Relaxed structures from a DFT study of Sn on Hf's site in free-standing monolayer 1T-HfSe2

They can include metastable forms and reference structures, such as a clean host or a free molecule. Learned potentials proposed many of the starting structures, and made any amorphous part.

A slab (Hf35Se72Sn), relaxed in HSE06:
108
Lattice="22.623 0 0 -11.3115 19.5921 0 0 0 19" pbc="T T F"
Se 5.661 1.093 7.947
Se 9.424 1.087 7.936
Se 13.195 1.089 7.934
Se 16.962 1.094 7.943
Se 7.538 4.35 7.942
Se 11.311 4.35 7.932
Se 15.084 4.352 7.941
Se 5.652 7.615 7.936
Se 9.425 7.613 7.925
Se 13.2 7.614 7.928
Se 16.972 7.617 7.942
Se -3.766 10.882 7.939
Se -0.001 10.881 7.939
Se 3.765 10.881 7.931
Se 7.538 10.88 7.92
Se 11.314 10.882 7.922
Se 15.088 10.882 7.929
Se -5.652 14.149 7.933
Se -1.885 14.15 7.932
Se 1.881 14.149 7.927
Se 5.651 14.149 7.922
Se 9.427 14.145 7.923
Se 13.201 14.145 7.929
Se -7.535 17.417 7.946
Se -3.769 17.418 7.936
Se -0.002 17.416 7.93
Se 3.767 17.419 7.929
Se 7.537 17.417 7.939
Se 11.313 17.394 7.939
Se 1.909 1.107 7.952
Se 20.716 1.107 7.951
Se 0.001 4.361 7.965
Se 3.775 4.358 7.954
Se 18.85 4.359 7.954
Se -1.884 7.618 7.954
Se 1.884 7.617 7.95
Hf 3.792 0 9.512
Hf 7.546 0 9.5
Hf 11.311 -0.001 9.49
Hf 15.076 0 9.494
Hf 18.831 -0.001 9.507
Hf -1.897 3.284 9.522
Hf 1.895 3.284 9.521
Hf 5.659 3.267 9.515
Hf 9.427 3.266 9.493
Hf 13.194 3.265 9.493
Hf 16.962 3.268 9.512
Hf -3.773 6.535 9.511
Hf 0.001 6.537 9.512
Hf 3.774 6.536 9.507
Hf 7.543 6.53 9.491
Hf 11.312 6.53 9.485
Hf 15.08 6.531 9.494
Hf -5.655 9.796 9.494
Hf -1.885 9.799 9.504
Hf 1.885 9.799 9.499
Hf 5.656 9.796 9.485
Hf 9.427 9.793 9.476
Hf 13.197 9.794 9.481
Hf -7.537 13.056 9.487
Hf -3.768 13.062 9.492
Hf 0 13.062 9.489
Hf 3.768 13.061 9.483
Hf 7.538 13.056 9.475
Hf 11.311 13.056 9.488
Hf -9.415 16.306 9.5
Hf -5.651 16.326 9.49
Hf -1.885 16.326 9.491
Hf 1.883 16.326 9.485
Hf 5.65 16.324 9.48
Hf 9.412 16.309 9.496
Sn -11.311 19.59 9.506
Se 11.312 2.175 11.05
Se 9.429 5.444 11.047
Se 13.192 5.443 11.048
Se 7.545 8.711 11.041
Se 11.31 8.708 11.037
Se 15.078 8.71 11.047
Se -5.655 11.974 11.049
Se 1.887 11.979 11.048
Se 5.656 11.974 11.038
Se 9.422 11.968 11.035
Se 13.198 11.967 11.041
Se -3.766 15.237 11.049
Se 0.002 15.239 11.046
Se 3.767 15.236 11.041
Se 7.529 15.225 11.045
Se 11.31 15.223 11.048
Se 1.881 18.5 11.047
Se 0 2.197 11.08
Se 3.782 2.179 11.072
Se 7.551 2.175 11.06
Se 15.073 2.174 11.056
Se 18.841 2.177 11.069
Se 5.664 5.45 11.061
Se 16.959 5.447 11.063
Se -1.889 5.455 11.077
Se 1.891 5.457 11.077
Se -3.773 8.715 11.061
Se 0.002 8.718 11.064
Se 3.776 8.717 11.055
Se -1.883 11.979 11.053
Se -7.531 15.227 11.054
Se -9.405 18.485 11.07
Se -5.642 18.495 11.063
Se -1.881 18.501 11.051
Se 5.641 18.494 11.055
Se 9.401 18.484 11.067

A slab (Hf35Se72Sn, charge -1, net moment 1 μB), relaxed in r2SCAN+rVV10:
108
Lattice="22.5286 0 0 -11.2643 19.5103 0 0 0 19" pbc="T T F"
Se 1.959 1.13 7.937
Se 5.66 1.088 7.939
Se 9.392 1.078 7.941
Se 13.134 1.078 7.938
Se 16.869 1.087 7.934
Se 20.571 1.13 7.935
Se 7.513 4.338 7.93
Se 11.263 4.334 7.923
Se 15.014 4.337 7.924
Se 0.002 4.355 7.943
Se 3.773 4.358 7.938
Se 18.758 4.357 7.931
Se -1.873 7.599 7.948
Se 5.631 7.596 7.94
Se 9.385 7.588 7.924
Se 13.141 7.587 7.92
Se 16.898 7.596 7.932
Se -3.747 10.845 7.95
Se 7.501 10.837 7.94
Se 11.264 10.835 7.927
Se 15.026 10.837 7.934
Se 9.376 14.065 7.937
Se 13.152 14.067 7.936
Se 11.264 17.249 7.936
Se -7.492 17.333 7.947
Se 7.492 17.332 7.946
Se 1.876 7.599 7.952
Se 0.002 10.845 7.963
Se 3.749 10.844 7.956
Se -5.621 14.089 7.952
Se -1.873 14.091 7.965
Se 1.875 14.09 7.967
Se 5.621 14.089 7.956
Se -3.746 17.335 7.956
Se 0 17.334 7.957
Se 3.747 17.334 7.955
Sn 0.001 -0.001 9.493
Hf 3.767 -0.001 9.507
Hf 7.505 0.001 9.504
Hf 11.264 0 9.503
Hf 15.025 0.001 9.501
Hf 18.762 0.001 9.504
Hf 5.628 3.25 9.493
Hf 9.385 3.25 9.483
Hf 13.141 3.25 9.48
Hf -1.883 3.262 9.502
Hf 1.881 3.263 9.504
Hf 16.897 3.252 9.484
Hf -3.751 6.499 9.494
Hf 0.001 6.503 9.511
Hf 3.752 6.499 9.501
Hf 7.507 6.504 9.484
Hf 11.265 6.504 9.476
Hf 15.022 6.505 9.476
Hf -5.632 9.755 9.495
Hf -1.88 9.754 9.515
Hf 1.88 9.754 9.519
Hf 5.632 9.755 9.503
Hf 9.386 9.756 9.482
Hf 13.144 9.758 9.479
Hf -7.512 13.012 9.499
Hf -3.758 13.007 9.517
Hf 0 13.007 9.524
Hf 3.758 13.006 9.522
Hf 7.513 13.011 9.502
Hf 11.263 13.01 9.489
Hf -9.382 16.248 9.506
Hf 9.378 16.25 9.506
Hf -5.634 16.261 9.515
Hf -1.878 16.261 9.522
Hf 1.877 16.262 9.522
Hf 5.632 16.26 9.516
Se 11.266 2.178 11.047
Se 15.011 2.178 11.047
Se 9.391 5.422 11.037
Se 13.14 5.423 11.034
Se 16.886 5.424 11.043
Se 7.518 8.668 11.048
Se 11.266 8.667 11.035
Se 15.013 8.667 11.042
Se 13.14 11.91 11.047
Se 3.773 2.179 11.063
Se 7.519 2.177 11.052
Se 18.755 2.18 11.058
Se 0 2.257 11.067
Se -1.889 5.448 11.064
Se 1.887 5.448 11.068
Se 5.643 5.424 11.051
Se -3.763 8.675 11.057
Se -0.001 8.678 11.071
Se 3.762 8.675 11.064
Se -5.633 11.913 11.06
Se -1.879 11.922 11.075
Se 1.878 11.922 11.078
Se 5.634 11.915 11.066
Se 9.391 11.911 11.05
Se -7.491 15.15 11.068
Se -3.75 15.17 11.075
Se 0.001 15.175 11.08
Se 3.751 15.172 11.077
Se 7.492 15.152 11.07
Se 11.265 15.153 11.061
Se -9.311 18.383 11.07
Se -5.604 18.421 11.071
Se -1.87 18.432 11.066
Se 1.871 18.433 11.065
Se 5.603 18.424 11.069
Se 9.31 18.383 11.067

A slab (Hf35Se72Sn, charge -2), relaxed in r2SCAN+rVV10:
108
Lattice="22.5286 0 0 -11.2643 19.5103 0 0 0 19" pbc="T T F"
Se 5.683 1.096 7.931
Se 9.399 1.087 7.944
Se 13.13 1.087 7.944
Se 16.846 1.096 7.932
Se 2.017 1.163 7.934
Se 20.511 1.163 7.935
Se 7.525 4.344 7.938
Se 11.265 4.341 7.945
Se 15.005 4.343 7.938
Se 0 4.365 7.929
Se 3.792 4.373 7.928
Se 18.737 4.372 7.928
Se -1.877 7.598 7.938
Se 1.877 7.598 7.939
Se 5.642 7.597 7.941
Se 9.392 7.586 7.945
Se 13.137 7.586 7.944
Se 16.886 7.597 7.94
Se -3.753 10.842 7.938
Se 0 10.841 7.94
Se 3.754 10.842 7.939
Se 7.507 10.828 7.944
Se 11.264 10.824 7.94
Se 15.021 10.828 7.943
Se 9.373 14.041 7.935
Se 13.155 14.041 7.934
Se -5.624 14.087 7.944
Se -1.877 14.092 7.942
Se 1.878 14.092 7.943
Se 5.624 14.088 7.946
Se 11.264 17.18 7.938
Se -7.484 17.327 7.935
Se -3.747 17.337 7.944
Se 0.001 17.341 7.942
Se 3.747 17.337 7.946
Se 7.484 17.327 7.936
Sn 0 0 9.501
Hf 3.764 0 9.5
Hf 7.496 0 9.5
Hf 11.264 0 9.501
Hf 15.033 0 9.502
Hf 18.764 0 9.501
Hf 5.625 3.248 9.486
Hf 9.385 3.247 9.497
Hf 13.144 3.246 9.497
Hf 16.903 3.249 9.486
Hf -1.882 3.26 9.497
Hf 1.882 3.261 9.496
Hf -3.748 6.492 9.496
Hf 0 6.496 9.507
Hf 3.748 6.491 9.496
Hf 7.504 6.504 9.495
Hf 11.265 6.504 9.504
Hf 15.025 6.505 9.495
Hf -5.632 9.756 9.498
Hf -1.881 9.751 9.499
Hf 1.881 9.75 9.5
Hf 5.632 9.755 9.499
Hf 9.383 9.76 9.498
Hf 13.146 9.761 9.497
Hf -7.517 13.02 9.501
Hf -3.761 13.006 9.502
Hf 0 13.007 9.494
Hf 3.761 13.006 9.504
Hf 7.516 13.019 9.503
Hf 11.264 13.015 9.491
Hf -9.383 16.251 9.503
Hf -5.639 16.263 9.513
Hf -1.88 16.264 9.504
Hf 1.879 16.265 9.505
Hf 5.638 16.262 9.516
Hf 9.381 16.251 9.504
Se 3.78 2.184 11.065
Se 7.517 2.174 11.056
Se 11.265 2.171 11.06
Se 15.012 2.175 11.057
Se 18.749 2.184 11.065
Se 0 2.332 11.062
Se 5.64 5.425 11.054
Se 9.387 5.42 11.057
Se 13.142 5.421 11.056
Se 16.889 5.425 11.054
Se -1.891 5.471 11.064
Se 1.891 5.471 11.064
Se -3.757 8.683 11.053
Se 0 8.687 11.057
Se 3.757 8.683 11.054
Se 7.511 8.67 11.059
Se 11.265 8.671 11.058
Se 15.018 8.67 11.058
Se -5.622 11.914 11.056
Se -1.873 11.924 11.053
Se 1.872 11.924 11.054
Se 5.622 11.913 11.058
Se 9.388 11.913 11.059
Se 13.142 11.913 11.058
Se -7.472 15.137 11.071
Se 7.473 15.137 11.072
Se 11.265 15.145 11.07
Se -3.74 15.166 11.061
Se 0 15.169 11.055
Se 3.74 15.166 11.063
Se -9.246 18.347 11.066
Se 9.247 18.347 11.067
Se -5.582 18.414 11.069
Se -1.866 18.423 11.058
Se 1.865 18.423 11.058
Se 5.582 18.415 11.071

A slab (Hf35Se72Sn, charge -2, net moment 2 μB), relaxed in r2SCAN+rVV10:
108
Lattice="22.5286 0 0 -11.2643 19.5103 0 0 0 19" pbc="T T F"
Se 1.959 1.132 7.935
Se 5.664 1.093 7.943
Se 13.133 1.087 7.942
Se 16.867 1.091 7.932
Se 20.573 1.133 7.928
Se 11.263 4.34 7.942
Se 15.01 4.342 7.941
Se 0.003 4.357 7.942
Se 3.778 4.359 7.941
Se 18.753 4.36 7.93
Se -1.874 7.596 7.948
Se 1.878 7.596 7.947
Se 9.389 7.586 7.944
Se 13.141 7.588 7.946
Se 16.892 7.595 7.937
Se -3.75 10.843 7.949
Se 0 10.841 7.944
Se 3.754 10.841 7.95
Se 7.508 10.83 7.943
Se 11.265 10.83 7.944
Se 15.022 10.833 7.938
Se -1.877 14.09 7.946
Se 5.625 14.086 7.942
Se 9.379 14.062 7.935
Se 13.152 14.061 7.934
Se 11.267 17.249 7.93
Se -7.491 17.335 7.944
Se -3.748 17.34 7.948
Se 0 17.342 7.949
Se 3.747 17.339 7.94
Se 7.495 17.333 7.936
Se 9.394 1.087 7.952
Se 7.519 4.342 7.951
Se 5.638 7.593 7.951
Se -5.624 14.089 7.95
Se 1.877 14.09 7.951
Hf 3.771 -0.001 9.504
Hf 7.508 -0.002 9.51
Hf 11.264 0 9.507
Hf 15.02 0.003 9.498
Hf 18.757 0.002 9.494
Hf -1.887 3.268 9.498
Hf 1.883 3.267 9.504
Hf 5.633 3.253 9.505
Hf 9.39 3.253 9.507
Hf 13.14 3.254 9.501
Hf 16.894 3.257 9.49
Hf -3.755 6.506 9.5
Hf -0.002 6.507 9.51
Hf 3.752 6.504 9.509
Hf 7.511 6.507 9.508
Hf 11.267 6.506 9.508
Hf 15.022 6.509 9.499
Hf -5.632 9.755 9.504
Hf -1.882 9.755 9.509
Hf 1.876 9.757 9.51
Hf 5.632 9.755 9.508
Hf 9.388 9.753 9.503
Hf 13.146 9.757 9.501
Hf -7.508 13.004 9.504
Hf -3.758 13.003 9.51
Hf -0.003 13.005 9.506
Hf 3.753 13.003 9.507
Hf 7.512 13.006 9.5
Hf 11.265 13.004 9.495
Hf -9.378 16.24 9.501
Hf 9.376 16.245 9.498
Hf -5.631 16.255 9.512
Hf -1.877 16.256 9.511
Hf 1.872 16.258 9.506
Hf 5.628 16.257 9.501
Sn -11.263 19.508 9.49
Se 3.767 2.175 11.064
Se 7.516 2.171 11.069
Se 11.265 2.169 11.064
Se 15.015 2.171 11.06
Se 18.757 2.175 11.054
Se -0.003 2.255 11.063
Se -1.888 5.447 11.068
Se 1.884 5.446 11.069
Se 5.637 5.423 11.068
Se 9.387 5.42 11.064
Se 13.143 5.421 11.066
Se 16.89 5.42 11.055
Se -3.759 8.677 11.07
Se -0.002 8.679 11.066
Se 3.756 8.678 11.07
Se 7.511 8.67 11.065
Se 11.265 8.671 11.069
Se 15.015 8.668 11.061
Se -5.629 11.916 11.071
Se -1.878 11.922 11.066
Se 1.875 11.924 11.07
Se 5.628 11.918 11.062
Se 9.387 11.917 11.062
Se 13.139 11.916 11.059
Se -7.491 15.152 11.072
Se -3.749 15.169 11.068
Se 0 15.171 11.072
Se 3.747 15.171 11.061
Se 7.488 15.153 11.064
Se 11.262 15.157 11.058
Se -9.313 18.38 11.064
Se -5.607 18.42 11.07
Se -1.87 18.424 11.069
Se 1.872 18.425 11.06
Se 5.603 18.42 11.061
Se 9.309 18.382 11.058

A slab (Hf35Se72Sn, charge +1, net moment 1 μB), relaxed in HSE06:
108
Lattice="22.623 0 0 -11.3115 19.5921 0 0 0 19" pbc="T T F"
Se 3.885 4.371 7.738
Se 1.967 1.061 7.792
Se -0.064 4.316 7.794
Se 7.674 4.405 7.843
Se 18.646 4.425 7.789
Se 1.875 7.641 7.772
Se 5.722 7.645 7.843
Se -0.022 10.9 7.843
Se 3.774 10.909 7.841
Se -7.539 17.319 7.841
Se 5.628 1.102 7.931
Se 16.909 1.102 7.945
Se 20.719 1.103 7.929
Se -1.945 7.622 7.853
Se 16.92 7.6 7.948
Se 11.311 10.836 7.932
Se 15.068 10.828 7.932
Se -3.808 10.874 7.895
Se 7.566 10.883 7.896
Se 13.194 14.034 7.878
Se -5.664 14.122 7.901
Se 9.417 14.117 7.906
Se -1.903 14.156 7.897
Se 1.875 14.168 7.891
Se 5.651 14.164 7.899
Se 11.298 17.3 7.873
Se -3.782 17.414 7.914
Se -0.013 17.424 7.928
Se 3.756 17.419 7.93
Se 7.521 17.411 7.908
Se 9.429 1.107 7.967
Se 13.173 1.102 7.984
Se 11.307 4.35 7.999
Se 15.03 4.354 7.985
Se 9.455 7.603 7.951
Se 13.182 7.59 7.989
Hf 1.946 3.343 9.123
Hf 20.456 3.378 9.15
Hf 5.851 3.395 9.235
Hf 3.775 6.588 9.323
Hf -0.002 6.552 9.35
Hf -1.88 9.803 9.404
Hf 1.881 9.815 9.368
Hf 5.646 9.829 9.402
Hf -0.006 13.068 9.434
Hf 3.765 13.071 9.44
Hf 13.18 16.229 9.404
Hf -7.569 19.442 9.353
Hf 16.863 3.24 9.537
Hf -3.814 6.606 9.494
Hf 7.565 6.617 9.497
Hf 9.428 9.821 9.492
Hf 13.186 9.782 9.528
Hf 16.942 9.813 9.494
Hf -3.768 13.038 9.457
Hf 11.293 13.039 9.475
Hf 15.068 13.035 9.476
Hf 7.532 13.074 9.456
Hf -5.648 16.264 9.47
Hf -1.896 16.321 9.472
Hf 1.878 16.317 9.485
Hf 5.654 16.324 9.484
Hf 9.412 16.312 9.472
Sn -11.217 19.491 9.487
Hf -3.795 19.576 9.473
Hf -0.014 19.56 9.508
Hf 3.762 19.557 9.504
Hf 7.528 19.582 9.46
Hf 9.481 3.245 9.567
Hf 13.175 3.251 9.563
Hf 11.308 6.538 9.574
Hf 15.06 6.535 9.566
Se 1.914 5.458 10.82
Se -1.854 5.351 10.885
Se 5.606 5.395 10.913
Se 0.011 8.682 10.933
Se 3.753 8.695 10.927
Se 7.421 2.219 10.996
Se 18.927 2.24 10.964
Se -3.737 8.71 11.031
Se 7.494 8.724 11.035
Se -1.878 11.95 10.994
Se 1.875 11.942 10.971
Se -5.641 11.956 11.04
Se 5.632 11.957 10.995
Se 9.401 11.966 11.044
Se 13.187 11.967 11.05
Se -7.529 15.183 11.014
Se -3.777 15.219 11.029
Se -0.017 15.215 11.023
Se 3.757 15.218 11.028
Se 7.519 15.214 11.035
Se 11.306 15.202 11.017
Se -9.299 18.307 11.01
Se -5.689 18.503 10.999
Se -1.923 18.492 11.048
Se 9.371 18.473 11.034
Se 3.277 2.025 11.126
Se 11.286 2.147 11.121
Se 15.073 2.15 11.11
Se 9.384 5.449 11.081
Se 13.184 5.431 11.124
Se 16.982 5.441 11.065
Se 11.288 8.721 11.091
Se 15.085 8.716 11.09
Se 1.867 18.48 11.064
Se 5.651 18.497 11.052
Se 0.896 2.138 11.262

A slab (Hf35Se72Sn, charge +2), relaxed in HSE06:
108
Lattice="22.623 0 0 -11.3115 19.5921 0 0 0 19" pbc="T T F"
Se 1.909 1.016 7.844
Se -0.074 4.354 7.797
Se 3.876 4.35 7.8
Se 1.891 7.653 7.832
Se 7.712 4.417 7.884
Se 18.681 4.42 7.863
Se -1.946 7.645 7.908
Se 5.726 7.639 7.912
Se -0.014 10.914 7.916
Se 3.787 10.913 7.913
Se 13.201 14.029 7.943
Se -7.541 17.332 7.927
Se 11.307 17.326 7.917
Se 5.591 1.099 8.029
Se 9.436 1.105 8.037
Se 16.955 1.105 8.022
Se 20.815 1.081 8.02
Se 9.469 7.604 8.021
Se 16.931 7.609 8.019
Se 11.322 10.83 8.006
Se 15.079 10.835 8.01
Se -3.802 10.89 7.975
Se 7.577 10.881 7.968
Se -5.659 14.136 7.987
Se 9.432 14.121 7.972
Se -1.897 14.168 7.98
Se 1.885 14.175 7.965
Se 5.666 14.164 7.967
Se -3.785 17.424 8
Se -0.005 17.429 8.007
Se 3.77 17.428 8.002
Se 7.545 17.421 7.983
Se 13.199 1.104 8.057
Se 11.336 4.354 8.067
Se 15.061 4.355 8.063
Se 13.199 7.592 8.064
Hf 1.907 3.366 9.139
Hf 20.501 3.401 9.228
Hf 5.899 3.411 9.268
Hf -0.005 6.578 9.383
Hf 3.78 6.594 9.388
Hf 1.886 9.824 9.434
Hf -7.593 19.434 9.449
Hf -1.872 9.82 9.477
Hf 5.652 9.826 9.472
Hf -3.756 13.049 9.541
Hf 0.004 13.078 9.514
Hf 3.77 13.074 9.511
Hf 7.534 13.056 9.525
Hf 13.192 16.195 9.458
Hf 5.664 16.319 9.54
Hf 9.417 16.282 9.533
Sn -11.219 19.466 9.509
Hf 7.519 19.583 9.537
Hf 9.51 3.252 9.63
Hf 13.201 3.26 9.64
Hf 16.893 3.254 9.624
Hf 11.326 6.538 9.648
Hf 15.075 6.539 9.643
Hf -3.803 6.619 9.557
Hf 7.583 6.621 9.566
Hf -5.667 9.815 9.575
Hf 9.442 9.815 9.57
Hf 13.198 9.777 9.608
Hf 11.303 13.022 9.551
Hf 15.087 13.022 9.557
Hf -5.639 16.268 9.557
Hf -1.886 16.328 9.555
Hf 1.889 16.319 9.558
Hf -3.785 19.586 9.551
Hf -0.004 19.565 9.581
Hf 3.762 19.563 9.577
Se -1.828 5.366 10.945
Se 1.892 5.415 10.858
Se 18.969 2.241 11.028
Se 5.606 5.377 10.963
Se 0.022 8.679 10.994
Se 3.755 8.682 10.996
Se 1.888 11.946 11.045
Se 7.434 2.238 11.05
Se 9.395 5.449 11.148
Se 17.009 5.448 11.14
Se -3.722 8.713 11.105
Se 7.499 8.719 11.107
Se -5.636 11.965 11.123
Se -1.867 11.958 11.076
Se 5.643 11.958 11.067
Se 9.407 11.966 11.116
Se 13.196 11.969 11.127
Se -7.545 15.199 11.088
Se -3.774 15.234 11.116
Se -0.004 15.227 11.102
Se 3.778 15.226 11.096
Se 7.543 15.226 11.1
Se 11.312 15.198 11.078
Se -9.378 18.302 11.073
Se -5.713 18.532 11.08
Se -1.916 18.508 11.126
Se 1.891 18.488 11.138
Se 5.693 18.502 11.123
Se 9.465 18.505 11.085
Se 3.026 1.993 11.203
Se 0.644 2.062 11.199
Se 11.304 2.153 11.19
Se 15.1 2.151 11.183
Se 13.203 5.434 11.201
Se 11.299 8.72 11.169
Se 15.099 8.718 11.169

A slab (Hf35Se72Sn, charge -1, net moment 1 μB), relaxed in HSE06:
108
Lattice="22.623 0 0 -11.3115 19.5921 0 0 0 19" pbc="T T F"
Se 1.969 1.137 7.934
Se 5.686 1.098 7.94
Se 9.433 1.093 7.948
Se 13.189 1.093 7.946
Se 16.937 1.098 7.935
Se 20.655 1.137 7.93
Se 0.001 4.37 7.937
Se 3.794 4.375 7.941
Se 15.072 4.359 7.947
Se 18.83 4.375 7.936
Se -1.886 7.623 7.939
Se 1.887 7.623 7.94
Se 5.663 7.622 7.948
Se 16.96 7.623 7.946
Se -3.771 10.883 7.937
Se 0 10.883 7.935
Se 3.772 10.882 7.937
Se 7.541 10.874 7.946
Se 11.312 10.873 7.948
Se 15.082 10.875 7.946
Se -5.652 14.146 7.939
Se 1.886 14.15 7.934
Se 5.652 14.145 7.936
Se 9.42 14.118 7.935
Se 13.204 14.119 7.937
Se -1.886 14.15 7.935
Se 11.312 17.319 7.931
Se -7.526 17.407 7.936
Se -3.766 17.415 7.94
Se -0.001 17.416 7.937
Se 3.765 17.414 7.936
Se 7.527 17.407 7.932
Se 7.55 4.359 7.951
Se 11.311 4.358 7.955
Se 9.43 7.616 7.955
Se 13.193 7.616 7.954
Sn 0 -0.001 9.493
Hf 3.778 -0.001 9.501
Hf 7.533 0 9.503
Hf 11.312 0 9.502
Hf 15.09 0 9.498
Hf 18.845 0 9.496
Hf -1.888 3.271 9.499
Hf 1.888 3.272 9.501
Hf 5.653 3.264 9.504
Hf 9.425 3.262 9.509
Hf 13.197 3.262 9.506
Hf 16.969 3.265 9.497
Hf -3.766 6.523 9.5
Hf 0 6.529 9.502
Hf 3.767 6.523 9.503
Hf 7.538 6.531 9.509
Hf 11.312 6.53 9.517
Hf 15.085 6.532 9.506
Hf -5.656 9.796 9.501
Hf -1.888 9.794 9.497
Hf 1.888 9.794 9.497
Hf 5.656 9.796 9.502
Hf 9.424 9.797 9.507
Hf 13.199 9.798 9.506
Hf -7.545 13.068 9.5
Hf -3.773 13.06 9.496
Hf 0 13.061 9.487
Hf 3.774 13.06 9.495
Hf 7.545 13.068 9.498
Hf 11.311 13.063 9.499
Hf -9.423 16.32 9.499
Hf -5.658 16.328 9.501
Hf -1.886 16.329 9.497
Hf 1.885 16.329 9.495
Hf 5.657 16.328 9.496
Hf 9.421 16.321 9.497
Se -1.881 11.975 11.05
Se 1.882 11.975 11.049
Se 0.001 15.234 11.049
Se 3.783 2.184 11.066
Se 7.546 2.177 11.066
Se 11.313 2.175 11.066
Se 15.079 2.177 11.061
Se 18.839 2.183 11.061
Se -0.001 2.269 11.064
Se 5.659 5.445 11.066
Se 9.426 5.441 11.07
Se 13.198 5.441 11.068
Se 16.965 5.444 11.061
Se -1.893 5.471 11.062
Se 1.891 5.472 11.064
Se -3.77 8.715 11.055
Se 0 8.717 11.055
Se 3.77 8.716 11.057
Se 7.54 8.709 11.067
Se 11.312 8.709 11.068
Se 15.083 8.708 11.065
Se -5.649 11.969 11.055
Se 5.649 11.97 11.055
Se 9.425 11.969 11.062
Se 13.198 11.969 11.062
Se -7.519 15.217 11.062
Se -3.762 15.233 11.054
Se 3.763 15.233 11.051
Se 7.518 15.218 11.059
Se 11.311 15.223 11.061
Se -9.347 18.456 11.063
Se -5.627 18.493 11.064
Se -1.878 18.499 11.057
Se 1.88 18.499 11.054
Se 5.627 18.494 11.059
Se 9.345 18.456 11.06

A slab (Hf35Se72Sn), relaxed in HSE06:
108
Lattice="22.623 0 0 -11.3115 19.5921 0 0 0 19" pbc="T T F"
Se 20.579 1.098 7.646
Se 18.629 4.437 7.557
Se 1.873 7.603 7.614
Se -0.02 10.872 7.637
Se 3.767 10.889 7.634
Se 13.14 1.102 7.734
Se 16.853 1.1 7.693
Se 3.892 4.371 7.653
Se 7.599 4.38 7.715
Se 15.004 4.364 7.732
Se -1.914 7.584 7.671
Se 5.706 7.638 7.661
Se 9.441 7.619 7.734
Se 16.923 7.605 7.726
Se -3.801 10.857 7.684
Se 7.56 10.893 7.681
Se 11.312 10.884 7.726
Se 15.065 10.853 7.722
Se -5.664 14.117 7.705
Se -1.905 14.138 7.678
Se 1.867 14.148 7.663
Se 13.192 14.118 7.729
Se 5.643 14.156 7.676
Se 9.424 14.159 7.727
Se -7.527 17.337 7.7
Se -3.778 17.4 7.708
Se -0.023 17.412 7.694
Se 3.742 17.4 7.686
Se 7.513 17.381 7.694
Se 2.058 1.125 7.76
Se 5.688 1.109 7.754
Se 9.417 1.109 7.752
Se 0.022 4.208 7.768
Se 11.278 4.358 7.764
Se 13.171 7.611 7.755
Se 11.303 17.425 7.831
Hf 20.401 3.316 8.913
Hf 2.043 3.324 9.155
Hf 5.778 3.345 9.201
Hf 0.004 6.519 9.217
Hf 3.787 6.594 9.191
Hf -1.883 9.782 9.201
Hf 1.883 9.801 9.175
Hf 5.656 9.834 9.201
Hf -3.772 13.032 9.245
Hf -0.008 13.053 9.213
Hf 3.765 13.065 9.217
Hf 7.539 13.099 9.242
Hf 1.866 16.311 9.246
Hf -7.517 19.461 9.229
Hf 7.508 19.573 9.209
Hf 9.45 3.249 9.345
Hf 13.143 3.248 9.309
Hf 16.82 3.231 9.277
Hf 11.298 6.548 9.335
Hf 15.047 6.54 9.322
Hf 7.555 6.595 9.298
Hf 18.807 6.582 9.286
Hf 9.42 9.83 9.269
Hf 13.178 9.804 9.303
Hf 16.936 9.81 9.273
Hf 11.286 13.077 9.29
Hf 15.061 13.061 9.282
Hf -5.641 16.271 9.286
Hf -1.894 16.31 9.254
Hf 5.637 16.324 9.268
Hf 13.175 16.301 9.31
Hf 9.404 16.376 9.33
Hf 3.745 19.55 9.25
Hf -3.787 19.561 9.28
Hf -0.022 19.559 9.274
Sn 0.064 0.022 9.54
Se 18.869 2.227 10.73
Se -1.9 5.315 10.685
Se 1.935 5.548 10.736
Se 16.949 5.426 10.827
Se 5.646 5.467 10.794
Se -3.752 8.701 10.816
Se 0.003 8.686 10.753
Se 3.766 8.737 10.751
Se 7.511 8.744 10.823
Se -5.64 11.946 10.828
Se -1.875 11.935 10.779
Se 1.871 11.941 10.757
Se 5.627 11.966 10.78
Se 9.396 11.977 10.834
Se 13.185 11.969 10.848
Se -3.749 15.192 10.823
Se -0.01 15.2 10.797
Se 3.733 15.208 10.8
Se 7.47 15.199 10.838
Se -5.595 18.445 10.843
Se -1.888 18.469 10.833
Se 1.85 18.47 10.821
Se 5.578 18.491 10.814
Se 11.289 2.147 10.887
Se 15.045 2.15 10.86
Se 7.484 2.179 10.857
Se 13.175 5.432 10.876
Se 9.403 5.454 10.87
Se 11.287 8.727 10.862
Se 15.074 8.713 10.859
Se -7.499 15.171 10.852
Se 11.293 15.222 10.872
Se -9.183 18.348 10.924
Se 9.158 18.432 10.912
Se 3.861 2.054 11.004
Se 1.525 2.207 11.443
